Relaxed structures from a DFT study of an O vacancy near the interface of SiO2 on the polar faces of 4H-SiC

They can include metastable forms and reference structures, such as a clean host or a free molecule. Learned potentials proposed many of the starting structures, and made any amorphous part.

A reaction's end (C91H10O63Si120), relaxed in HSE06:
284
Lattice="11.0972 0 0 -0.4268 11.089 0 -0.8096 0.6209 25.9901" pbc="T T T"
C 4.039 4.65 0.543
C 4.917 1.636 0.669
C 6.133 6.869 0.727
C 3.141 7.629 0.675
C 8.252 9.044 0.721
C 10.82 0.144 0.777
C 7.918 1.032 0.794
C 1.87 2.397 0.764
C 9.956 3.07 0.767
C 7.005 3.895 0.816
C 9.202 6.052 0.804
C 0.159 8.313 0.834
C 5.28 9.82 0.802
C 2.29 10.569 0.77
C 1.044 5.395 0.875
Si 3.609 2.907 1.253
Si 0.585 3.636 1.317
Si 5.718 5.137 1.327
Si 2.768 5.877 1.297
Si 7.853 7.32 1.339
Si 7.006 10.326 1.312
Si 1.435 0.683 1.391
Si 6.568 2.181 1.396
Si 8.715 4.326 1.413
Si 4.854 8.094 1.358
Si 1.871 8.833 1.375
Si 9.961 9.525 1.392
Si 4.009 11.049 1.378
Si 9.604 1.391 1.511
Si -0.218 6.6 1.472
C 3.608 2.911 3.179
C 0.604 3.632 3.235
C 5.719 5.125 3.225
C 2.778 5.867 3.209
C 7.872 7.326 3.232
C 4.869 8.085 3.241
C 7.019 10.321 3.218
C 1.454 0.685 3.27
C 9.587 1.409 3.345
C 6.574 2.165 3.272
C 8.724 4.371 3.282
C -0.235 6.598 3.323
C 1.893 8.821 3.258
C 9.985 9.542 3.273
C 4.019 11.046 3.256
Si 2.326 4.139 3.834
Si 6.586 8.579 3.847
Si 6.155 0.439 3.881
Si 3.17 1.192 3.867
Si 0.199 1.924 3.916
Si 8.285 2.649 3.907
Si 5.294 3.402 3.867
Si 10.438 4.86 3.897
Si 7.432 5.607 3.869
Si 4.456 6.359 3.873
Si 1.49 7.088 3.883
Si 9.571 7.822 3.904
Si 3.596 9.319 3.885
Si 0.604 10.044 3.894
Si 8.714 10.77 3.911
C 2.333 4.135 5.745
C 6.585 8.575 5.747
C 6.16 0.427 5.77
C 3.176 1.184 5.769
C 0.194 1.914 5.796
C 8.288 2.645 5.785
C 5.302 3.394 5.764
C 10.438 4.86 5.779
C 7.437 5.609 5.76
C 4.456 6.358 5.764
C 1.487 7.088 5.771
C 9.575 7.823 5.785
C 3.601 9.315 5.777
C 0.613 10.044 5.787
C 8.716 10.77 5.79
Si 1.472 0.683 6.409
Si 9.573 1.41 6.391
Si 6.577 2.149 6.389
Si 3.603 2.904 6.398
Si 0.633 3.641 6.389
Si 8.723 4.373 6.381
Si 5.727 5.123 6.38
Si 2.758 5.855 6.395
Si -0.224 6.591 6.38
Si 7.858 7.339 6.375
Si 4.882 8.081 6.389
Si 1.9 8.812 6.403
Si 10.002 9.546 6.409
Si 7.009 10.289 6.405
Si 4.028 11.038 6.402
C 7.857 7.343 8.248
C 1.474 0.683 8.299
C 9.574 1.402 8.264
C 6.577 2.136 8.27
C 3.609 2.896 8.295
C 0.641 3.639 8.267
C 8.728 4.368 8.259
C 5.725 5.122 8.259
C 2.756 5.852 8.291
C -0.217 6.593 8.255
C 4.884 8.078 8.28
C 1.903 8.81 8.29
C 10.007 9.547 8.291
C 7.01 10.291 8.295
C 4.029 11.033 8.297
Si 6.989 3.867 8.845
Si 9.159 6.125 8.832
Si 7.872 0.929 8.922
Si 4.879 1.663 8.947
Si 1.906 2.412 8.932
Si 10.037 3.116 8.855
Si 4.031 4.618 8.926
Si 1.049 5.356 8.917
Si 6.161 6.842 8.899
Si 3.185 7.577 8.924
Si 0.194 8.311 8.908
Si 8.293 9.056 8.91
Si 5.305 9.797 8.931
Si 2.327 10.535 8.923
Si -0.668 11.278 8.915
C 10.052 3.1 10.715
C 6.982 3.854 10.693
C 9.161 6.128 10.678
C 7.877 0.931 10.831
C 1.906 2.418 10.836
C 4.037 4.616 10.83
C 1.051 5.35 10.825
C 6.164 6.838 10.792
C 3.192 7.577 10.826
C 0.192 8.303 10.797
C 8.294 9.053 10.802
C 5.308 9.794 10.832
C 2.325 10.533 10.81
C -0.67 11.283 10.805
C 4.879 1.658 10.873
Si 8.732 4.361 11.096
Si 1.47 0.684 11.414
Si 5.771 5.1 11.392
Si -0.259 6.568 11.399
Si 7.881 7.306 11.391
Si 1.895 8.807 11.422
Si 10.012 9.55 11.399
Si 7.02 10.287 11.442
Si 9.586 1.433 11.46
Si 6.605 2.171 11.456
Si 3.601 2.908 11.504
Si 0.602 3.628 11.461
Si 2.764 5.852 11.455
Si 4.9 8.069 11.468
Si 4.019 11.007 11.483
C 8.741 4.341 12.819
C 1.476 0.682 13.271
C 5.82 5.085 13.271
C -0.284 6.535 13.298
C 7.902 7.272 13.284
C 1.879 8.801 13.297
C 10.017 9.562 13.267
C 7.023 10.282 13.328
C 9.583 1.457 13.437
C 6.621 2.18 13.388
C 0.565 3.63 13.414
C 2.787 5.865 13.358
C 4.92 8.061 13.407
C 4.018 10.986 13.404
C 3.584 2.925 13.463
Si 10.195 4.796 13.846
Si 7.64 5.44 13.793
Si 9.598 7.817 13.844
Si 8.357 2.885 13.878
Si 4.559 6.304 13.92
Si 1.422 7.075 13.894
Si 0.618 10.049 13.886
Si 8.73 10.777 13.933
Si 6.171 0.428 13.959
Si 3.161 1.151 13.966
Si 0.225 1.877 13.999
Si 5.35 3.419 13.962
Si 2.252 4.199 14.031
Si 6.666 8.529 13.96
Si 3.558 9.221 14.034
C 8.721 4.412 15.135
H 1.26 7.145 15.341
O 4.806 6.171 15.549
O 9.544 7.942 15.474
O 0.671 10.212 15.531
O 6.067 0.412 15.575
O 2.951 1.028 15.597
O 5.515 3.634 15.593
O 2.014 4.484 15.647
O 6.996 8.559 15.591
O 8.737 10.509 15.564
O 0.427 1.656 15.661
O 3.336 8.952 15.655
Si 8.492 8.997 16.123
Si 1.528 0.539 16.221
H 8.704 4.452 16.219
Si 5.2 4.925 16.515
Si 6.235 0.716 17.133
H 10.409 1.727 17.094
Si 2.418 5.149 17.07
O 2.446 6.76 17.072
Si 3.084 8.252 17.108
O 7.463 1.745 17.301
O 3.895 4.596 17.407
O 6.29 5.28 17.649
O 4.907 1.43 17.733
O 8.758 8.925 17.691
O 4.535 8.181 17.801
O 1.212 11.48 17.824
O 10.022 1.5 17.949
O 6.089 10.381 17.861
O 2.084 9.091 18.065
O 1.515 4.592 18.288
Si 8.61 2.115 18.371
O 8.725 3.737 18.493
Si 5.59 9.051 18.643
O 8.962 6.443 18.683
Si 8.4 7.95 18.922
Si 1.479 10.309 18.941
O 6.79 8.045 19.044
Si 4.59 2.199 19.122
O 3.035 2.608 19.232
Si 5.907 5.02 19.241
O 5.525 3.462 19.386
Si 8.717 5.036 19.458
Si 1.924 3.704 19.585
H 4.859 5.907 19.737
O 0.088 9.989 19.691
O 8.165 1.418 19.764
O 4.881 9.549 19.993
O 0.58 2.951 20.084
O 7.254 5.201 20.125
O 2.524 10.658 20.148
O 4.978 1.154 20.278
O 9.078 8.526 20.253
O 9.828 4.787 20.606
Si 4.068 10.759 20.663
O 2.455 4.671 20.809
Si -1.001 9.632 20.829
Si -0.47 3.503 21.18
Si 8.67 1.108 21.26
O 9.22 10.906 21.301
O 9.599 2.384 21.673
O 0.967 6.62 21.79
Si 1.687 5.213 22.128
O -0.261 8.956 22.107
O 7.352 0.92 22.199
O 4.507 10.68 22.218
O 0.502 4.076 22.38
Si 0.087 7.545 22.794
O 9.787 6.749 23.128
Si 5.615 11.532 23.058
O 2.519 5.453 23.491
O 5.225 1.593 23.813
H -0.093 4.359 23.8
O 8.244 4.419 24.07
O 1.035 7.763 24.114
O 9.595 2.069 24.312
O 4.083 3.694 24.273
Si 9.302 5.683 24.261
O 5.037 6.003 24.33
O 3.855 8.168 24.314
O 6.652 8.235 24.344
O 2.189 10.024 24.321
O 6.131 10.639 24.288
O -0.054 11.383 24.343
O 2.665 1.516 24.372
O 8.679 10.403 24.368
O -0.451 4.813 24.592
Si 3.653 5.173 24.639
Si 4.086 2.189 24.772
Si 2.336 8.494 24.805
Si 9.992 0.604 24.905
Si 5.263 7.523 24.856
Si 7.287 9.687 24.862
Si 1.447 11.311 24.917
Si 8.6 3.134 25.05
O 7.324 2.105 25.402
O 8.705 6.685 25.383
H 1.011 2.996 25.66
H 6.22 4.505 25.712
H -0.669 8.873 25.731
H 4.447 10.445 25.699
H 0.262 6.097 25.784

A reaction's end (C91H10O63Si120), relaxed in r2SCAN:
284
Lattice="11.0972 0 0 -0.4268 11.089 0 -0.8096 0.6209 25.9901" pbc="T T T"
C 4.013 4.654 0.47
C 0.855 5.374 0.632
C 3.16 7.66 0.621
C 4.925 1.65 0.663
C 6.148 6.879 0.715
C 8.268 9.051 0.724
C 10.837 0.141 0.783
C 7.938 1.054 0.766
C 1.868 2.399 0.81
C 9.977 3.057 0.83
C 7.006 3.91 0.792
C 0.169 8.317 0.827
C 5.291 9.834 0.796
C 2.302 10.597 0.768
C 9.171 6.089 0.857
Si 2.649 5.879 1.105
Si 3.61 2.913 1.246
Si 0.574 3.652 1.349
Si 5.707 5.15 1.296
Si 4.863 8.1 1.346
Si 1.881 8.849 1.345
Si 7.02 10.338 1.291
Si 1.441 0.686 1.417
Si 6.581 2.195 1.373
Si 8.711 4.342 1.42
Si 7.849 7.338 1.366
Si 9.974 9.524 1.397
Si 4.022 11.062 1.376
Si 9.613 1.381 1.524
Si -0.238 6.605 1.465
C 2.727 5.866 3.101
C 3.607 2.921 3.171
C 0.6 3.643 3.248
C 5.705 5.129 3.197
C 7.86 7.338 3.249
C 4.864 8.091 3.226
C 1.893 8.829 3.237
C 7.02 10.329 3.209
C 1.452 0.686 3.286
C 6.578 2.171 3.255
C 8.713 4.374 3.288
C -0.238 6.603 3.319
C 9.986 9.543 3.277
C 4.021 11.056 3.253
C 9.584 1.404 3.354
Si 2.32 4.154 3.813
Si 4.421 6.357 3.816
Si 6.577 8.587 3.848
Si 6.157 0.447 3.874
Si 3.171 1.199 3.867
Si 0.196 1.927 3.922
Si 8.283 2.652 3.909
Si 5.293 3.407 3.854
Si 10.43 4.871 3.901
Si 7.418 5.614 3.865
Si 1.483 7.091 3.855
Si 9.568 7.825 3.905
Si 3.592 9.325 3.873
Si 0.605 10.043 3.896
Si 8.713 10.768 3.917
C 2.33 4.144 5.734
C 4.439 6.359 5.729
C 6.577 8.581 5.748
C 6.158 0.433 5.766
C 3.173 1.19 5.769
C 0.189 1.919 5.8
C 8.284 2.647 5.787
C 5.301 3.398 5.754
C 10.43 4.866 5.781
C 7.426 5.613 5.757
C 1.485 7.091 5.755
C 9.57 7.826 5.787
C 3.596 9.321 5.768
C 0.61 10.045 5.789
C 8.713 10.771 5.796
Si 1.469 0.687 6.41
Si 9.569 1.412 6.397
Si 6.574 2.154 6.389
Si 3.599 2.912 6.391
Si 0.628 3.648 6.388
Si 8.715 4.378 6.382
Si 5.715 5.129 6.368
Si 2.751 5.86 6.386
Si -0.227 6.596 6.379
Si 7.852 7.344 6.375
Si 4.872 8.081 6.376
Si 1.897 8.813 6.399
Si 9.999 9.547 6.413
Si 7.004 10.293 6.407
Si 4.025 11.042 6.399
C 1.47 0.686 8.301
C 9.57 1.406 8.27
C 6.572 2.142 8.272
C 3.604 2.901 8.293
C 0.636 3.643 8.268
C 8.722 4.373 8.261
C 5.717 5.127 8.253
C 2.751 5.856 8.287
C -0.221 6.597 8.258
C 7.853 7.346 8.251
C 4.878 8.078 8.273
C 1.899 8.812 8.29
C 10.003 9.55 8.297
C 7.006 10.294 8.299
C 4.025 11.035 8.296
Si 6.984 3.873 8.848
Si 9.155 6.128 8.839
Si 7.867 0.932 8.926
Si 4.874 1.666 8.946
Si 1.901 2.415 8.933
Si 10.031 3.121 8.861
Si 4.025 4.623 8.925
Si 1.045 5.361 8.919
Si 6.155 6.845 8.899
Si 3.181 7.58 8.923
Si 0.19 8.315 8.913
Si 8.289 9.059 8.915
Si 5.3 9.797 8.93
Si 2.322 10.537 8.924
Si -0.672 11.281 8.921
C 10.045 3.106 10.723
C 6.979 3.859 10.701
C 9.156 6.13 10.689
C 7.873 0.933 10.838
C 1.902 2.419 10.841
C 4.033 4.62 10.833
C 1.046 5.354 10.83
C 6.16 6.84 10.797
C 3.188 7.58 10.83
C 0.188 8.306 10.805
C 8.292 9.055 10.809
C 5.304 9.795 10.835
C 2.32 10.535 10.814
C -0.673 11.285 10.814
C 4.875 1.661 10.875
Si 8.727 4.365 11.117
Si 1.467 0.686 11.424
Si 5.766 5.102 11.401
Si -0.263 6.571 11.409
Si 7.877 7.309 11.402
Si 1.892 8.81 11.431
Si 10.009 9.553 11.411
Si 7.017 10.287 11.449
Si 9.582 1.436 11.467
Si 6.601 2.174 11.462
Si 3.597 2.909 11.505
Si 0.598 3.631 11.466
Si 2.76 5.856 11.46
Si 4.897 8.071 11.473
Si 4.015 11.008 11.485
C 8.735 4.344 12.842
C 1.474 0.683 13.284
C 5.813 5.086 13.284
C -0.288 6.54 13.312
C 7.898 7.277 13.3
C 1.877 8.803 13.308
C 10.014 9.565 13.283
C 7.022 10.282 13.337
C 6.616 2.18 13.399
C 0.562 3.631 13.421
C 2.783 5.868 13.363
C 4.917 8.063 13.417
C 4.015 10.988 13.406
C 9.581 1.459 13.452
C 3.582 2.924 13.467
Si 7.634 5.445 13.815
Si 8.352 2.885 13.901
Si 10.193 4.799 13.867
Si 4.553 6.307 13.93
Si 1.419 7.078 13.906
Si 9.594 7.82 13.863
Si 0.616 10.049 13.902
Si 8.726 10.782 13.948
Si 6.168 0.425 13.961
Si 3.161 1.152 13.977
Si 0.224 1.879 14.012
Si 5.344 3.417 13.973
Si 2.252 4.199 14.028
Si 6.661 8.531 13.978
Si 3.557 9.225 14.042
C 8.716 4.414 15.167
H 1.257 7.151 15.352
O 9.54 7.949 15.496
O 6.06 0.382 15.576
O 2.958 1.029 15.613
O 5.503 3.627 15.61
O 2.023 4.481 15.643
O 4.795 6.175 15.563
O 6.988 8.563 15.613
O 0.672 10.21 15.551
O 8.73 10.521 15.584
O 0.432 1.66 15.678
O 3.338 8.961 15.666
Si 8.486 9.008 16.148
Si 1.534 0.54 16.241
H 8.697 4.454 16.252
Si 5.196 4.926 16.526
Si 6.249 0.684 17.13
H 10.412 1.692 17.1
Si 2.415 5.15 17.063
O 2.439 6.762 17.087
Si 3.095 8.248 17.116
O 7.464 1.733 17.287
O 3.891 4.602 17.426
O 4.915 1.381 17.738
O 6.295 5.283 17.653
O 8.761 8.942 17.717
O 4.558 8.148 17.788
O 1.214 11.481 17.845
O 6.127 10.352 17.857
O 10.02 1.455 17.954
O 2.116 9.098 18.087
O 1.485 4.561 18.247
Si 8.61 2.084 18.366
O 8.729 3.708 18.486
O 8.956 6.432 18.645
Si 5.602 9.028 18.636
Si 8.409 7.939 18.929
Si 1.488 10.308 18.96
Si 4.596 2.172 19.113
O 6.797 8.025 19.063
O 3.03 2.555 19.173
Si 5.91 5.01 19.244
O 5.519 3.45 19.367
Si 8.718 5.027 19.427
Si 1.92 3.651 19.518
O 0.092 9.97 19.695
O 8.155 1.383 19.759
H 4.868 5.896 19.751
O 0.572 2.908 20.027
O 4.867 9.541 19.966
O 7.264 5.181 20.119
O 2.521 10.663 20.18
O 4.982 1.153 20.297
O 9.098 8.483 20.273
O 9.853 4.801 20.557
O 2.502 4.627 20.719
Si 4.078 10.749 20.669
Si -0.988 9.604 20.843
Si -0.479 3.491 21.11
Si 8.674 1.088 21.259
O 9.228 10.883 21.311
O 9.598 2.383 21.646
O 1.077 6.642 21.704
Si 1.748 5.209 22.019
O -0.23 8.93 22.114
O 7.363 0.919 22.212
O 4.546 10.64 22.215
O 0.542 4.079 22.267
Si 0.305 7.579 22.803
Si 5.634 11.497 23.075
O 2.545 5.36 23.431
O -0.855 6.712 23.502
H 0.184 4.166 23.611
O 5.2 1.52 23.84
O 1.38 7.863 23.972
O 9.694 2.06 24.324
O 4.245 3.714 24.253
O 8.843 4.539 24.259
O 5.039 6.068 24.272
O 6.754 8.226 24.328
O 4.041 8.346 24.303
O 2.36 10.185 24.329
O 6.181 10.627 24.304
O -0.009 11.334 24.334
O 2.615 1.662 24.387
O 8.73 10.393 24.358
O 0.129 4.547 24.558
Si 3.713 5.17 24.589
Si 4.102 2.216 24.773
H 0.989 4.943 24.758
Si 9.89 5.793 24.811
Si 5.357 7.557 24.845
Si 2.525 8.646 24.781
Si 7.348 9.674 24.865
Si 1.485 11.389 24.921
Si 9.616 11.671 24.91
Si 8.744 3.153 25.093
O 7.397 2.158 25.356
O 8.667 6.749 25.434
H 0.999 2.944 25.714
H 6.251 4.511 25.689
H -0.675 8.867 25.723
H 4.465 10.473 25.694

A reaction's end (C91H10O63Si120), relaxed in r2SCAN:
284
Lattice="11.0972 0 0 -0.4268 11.089 0 -0.8096 0.6209 25.9901" pbc="T T T"
C 4.041 4.641 0.482
C 0.854 5.321 0.505
C 3.18 7.65 0.6
C 7.966 1.052 0.729
C 4.936 1.647 0.663
C 6.163 6.868 0.711
C 8.283 9.034 0.715
C 10.854 0.112 0.785
C 1.876 2.403 0.757
C 9.997 3.033 0.849
C 7.024 3.9 0.778
C 0.188 8.292 0.814
C 5.309 9.827 0.793
C 2.321 10.583 0.783
C 9.169 6.072 0.866
Si 2.68 5.86 1.051
Si 3.621 2.909 1.234
Si 6.6 2.183 1.349
Si 0.589 3.627 1.325
Si 5.723 5.138 1.29
Si 4.882 8.091 1.338
Si 1.901 8.832 1.34
Si 7.04 10.33 1.274
Si 1.457 0.682 1.396
Si 8.721 4.319 1.42
Si -0.229 6.581 1.434
Si 7.852 7.329 1.368
Si 9.987 9.5 1.395
Si 4.043 11.057 1.378
Si 9.624 1.356 1.523
C 2.728 5.853 3.067
C 6.596 2.157 3.237
C 3.616 2.909 3.159
C 0.616 3.639 3.225
C 5.72 5.117 3.19
C 7.872 7.326 3.246
C 4.876 8.08 3.217
C 1.906 8.816 3.228
C 7.036 10.319 3.197
C 1.467 0.683 3.267
C 8.725 4.359 3.284
C -0.219 6.58 3.288
C 10.001 9.526 3.27
C 4.036 11.046 3.251
C 9.597 1.387 3.35
Si 5.306 3.393 3.84
Si 2.333 4.144 3.799
Si 4.431 6.345 3.798
Si 1.496 7.078 3.84
Si 6.59 8.578 3.842
Si 6.173 0.436 3.867
Si 3.184 1.191 3.86
Si 0.209 1.918 3.908
Si 8.294 2.636 3.903
Si 10.442 4.855 3.889
Si 7.429 5.601 3.861
Si 9.582 7.808 3.892
Si 3.606 9.315 3.867
Si 0.619 10.036 3.883
Si 8.726 10.753 3.912
C 5.311 3.386 5.742
C 2.34 4.136 5.72
C 4.445 6.348 5.713
C 1.494 7.08 5.741
C 6.588 8.572 5.74
C 6.17 0.423 5.758
C 3.184 1.181 5.761
C 0.201 1.912 5.787
C 8.294 2.636 5.779
C 10.441 4.856 5.769
C 7.436 5.602 5.75
C 9.584 7.812 5.774
C 3.606 9.311 5.76
C 0.621 10.037 5.776
C 8.724 10.758 5.789
Si 1.48 0.679 6.401
Si 9.58 1.402 6.389
Si 6.583 2.144 6.383
Si 3.61 2.903 6.382
Si 0.64 3.639 6.379
Si 8.725 4.368 6.375
Si 5.723 5.118 6.358
Si 2.759 5.851 6.377
Si -0.215 6.584 6.372
Si 7.863 7.333 6.367
Si 4.881 8.071 6.368
Si 1.907 8.804 6.389
Si 10.011 9.536 6.404
Si 7.014 10.283 6.402
Si 4.036 11.033 6.392
C 5.724 5.119 8.243
C -0.212 6.588 8.249
C 7.862 7.339 8.242
C 1.477 0.678 8.292
C 9.578 1.398 8.261
C 6.58 2.134 8.264
C 3.612 2.894 8.284
C 0.644 3.636 8.259
C 8.731 4.365 8.252
C 2.758 5.848 8.278
C 4.885 8.069 8.265
C 1.906 8.803 8.28
C 10.011 9.541 8.288
C 7.013 10.286 8.293
C 4.034 11.028 8.289
Si 6.992 3.866 8.841
Si 9.162 6.121 8.833
Si 7.874 0.924 8.921
Si 4.881 1.659 8.941
Si 1.909 2.408 8.927
Si 10.039 3.114 8.855
Si 4.032 4.616 8.919
Si 1.053 5.353 8.913
Si 6.163 6.838 8.892
Si 3.188 7.572 8.918
Si 0.198 8.307 8.907
Si 8.296 9.052 8.91
Si 5.308 9.79 8.925
Si 2.33 10.53 8.918
Si -0.664 11.273 8.914
C 10.05 3.1 10.717
C 6.985 3.855 10.692
C 9.162 6.125 10.682
C 7.878 0.927 10.832
C 1.907 2.414 10.834
C 4.037 4.614 10.827
C 1.052 5.348 10.824
C 6.166 6.835 10.79
C 3.193 7.573 10.824
C 0.193 8.3 10.797
C 8.295 9.05 10.805
C 5.309 9.79 10.831
C 2.326 10.53 10.807
C -0.668 11.279 10.807
C 4.88 1.656 10.87
Si 8.732 4.36 11.113
Si 1.472 0.68 11.418
Si 5.771 5.098 11.395
Si -0.257 6.566 11.405
Si 7.881 7.304 11.398
Si 1.897 8.805 11.425
Si 10.013 9.548 11.407
Si 9.587 1.43 11.463
Si 6.606 2.169 11.456
Si 3.6 2.905 11.504
Si 0.603 3.626 11.462
Si 2.764 5.85 11.459
Si 4.901 8.065 11.47
Si 7.02 10.284 11.451
Si 4.021 11.005 11.484
C 8.739 4.341 12.838
C 1.476 0.68 13.276
C 5.815 5.083 13.275
C -0.285 6.536 13.307
C 7.9 7.274 13.296
C 1.879 8.801 13.3
C 10.015 9.561 13.277
C 7.021 10.282 13.342
C 9.583 1.454 13.445
C 6.62 2.179 13.388
C 0.564 3.627 13.415
C 2.784 5.864 13.365
C 4.92 8.059 13.413
C 4.019 10.986 13.406
C 3.583 2.922 13.468
Si 7.636 5.441 13.811
Si 8.355 2.882 13.895
Si 10.196 4.795 13.864
Si 4.556 6.301 13.929
Si 1.421 7.077 13.904
Si 9.596 7.816 13.86
Si 0.617 10.046 13.895
Si 8.729 10.778 13.949
Si 6.168 0.432 13.973
Si 3.161 1.149 13.976
Si 0.225 1.876 14.005
Si 5.349 3.413 13.966
Si 2.247 4.197 14.041
Si 6.662 8.529 13.978
Si 3.558 9.223 14.035
C 8.719 4.409 15.164
H 1.256 7.157 15.35
O 9.541 7.944 15.491
O 0.668 10.209 15.543
O 6.054 0.444 15.589
O 2.951 1.026 15.609
O 5.52 3.618 15.598
O 4.804 6.164 15.558
O 6.989 8.562 15.613
O 8.735 10.514 15.583
O 0.427 1.659 15.668
O 1.989 4.483 15.653
O 3.334 8.965 15.655
Si 1.524 0.541 16.236
Si 8.489 9.001 16.151
H 8.7 4.449 16.251
Si 5.193 4.908 16.521
H 10.369 1.746 17.087
Si 2.408 5.142 17.081
O 2.466 6.755 17.067
Si 3.096 8.248 17.104
Si 6.209 0.749 17.153
O 7.416 1.802 17.34
O 3.879 4.558 17.395
O 6.271 5.271 17.662
O 8.764 8.927 17.718
O 4.856 1.428 17.753
O 4.558 8.179 17.775
O 1.204 11.475 17.838
O 9.983 1.498 17.939
O 6.095 10.404 17.858
O 2.101 9.086 18.072
O 1.502 4.623 18.304
Si 8.589 2.128 18.408
O 8.708 3.743 18.585
Si 5.592 9.066 18.627
O 8.924 6.436 18.723
Si 1.461 10.29 18.94
Si 8.391 7.952 18.95
Si 4.499 2.21 19.134
O 6.78 8.061 19.056
O 2.926 2.574 19.23
Si 5.839 5.035 19.25
O 5.423 3.484 19.407
Si 8.658 5.052 19.542
Si 1.838 3.705 19.612
H 4.787 5.944 19.695
O 0.062 9.96 19.669
O 8.152 1.385 19.781
O 4.853 9.561 19.962
O 0.416 3.105 20.068
O 7.166 5.221 20.154
O 2.493 10.631 20.184
O 4.911 1.174 20.3
O 9.059 8.525 20.291
Si 4.062 10.758 20.668
O 9.702 4.862 20.752
Si 10.085 9.64 20.84
O 2.446 4.6 20.852
Si 8.661 1.118 21.287
Si -0.545 3.578 21.29
O 9.204 10.903 21.34
H 1.851 0.54 21.396
O 9.518 2.424 21.728
O 1.084 6.653 21.723
O 1.215 1.134 21.809
Si 1.658 5.185 22.146
O -0.234 8.962 22.102
O 7.333 0.918 22.22
O 4.52 10.651 22.217
O 0.427 4.161 22.468
H 0.862 0.657 22.566
Si 0.346 7.626 22.783
Si 5.62 11.492 23.081
O 2.507 5.424 23.512
O -0.776 6.758 23.555
O 5.201 1.504 23.88
O 1.404 7.973 23.941
O 4.223 3.712 24.241
O 9.813 2.012 24.338
O 9.258 4.495 24.289
O 5.043 6.043 24.292
O 6.772 8.204 24.317
O 4.079 8.341 24.288
O 6.183 10.605 24.296
O 2.596 1.674 24.431
O 2.468 10.229 24.359
O 8.741 10.363 24.352
O 0.027 11.214 24.371
Si 3.688 5.165 24.597
Si 4.09 2.221 24.774
Si 5.376 7.532 24.837
Si 2.576 8.67 24.767
Si 9.923 5.908 24.857
Si 7.351 9.655 24.852
Si 1.527 11.378 24.95
Si 9.649 11.611 24.921
Si 8.895 3.123 25.102
O 7.5 2.156 25.322
O 8.609 6.716 25.424
H 1.013 3.011 25.65
H 6.266 4.502 25.674
H -0.647 8.866 25.708
H 4.479 10.473 25.691
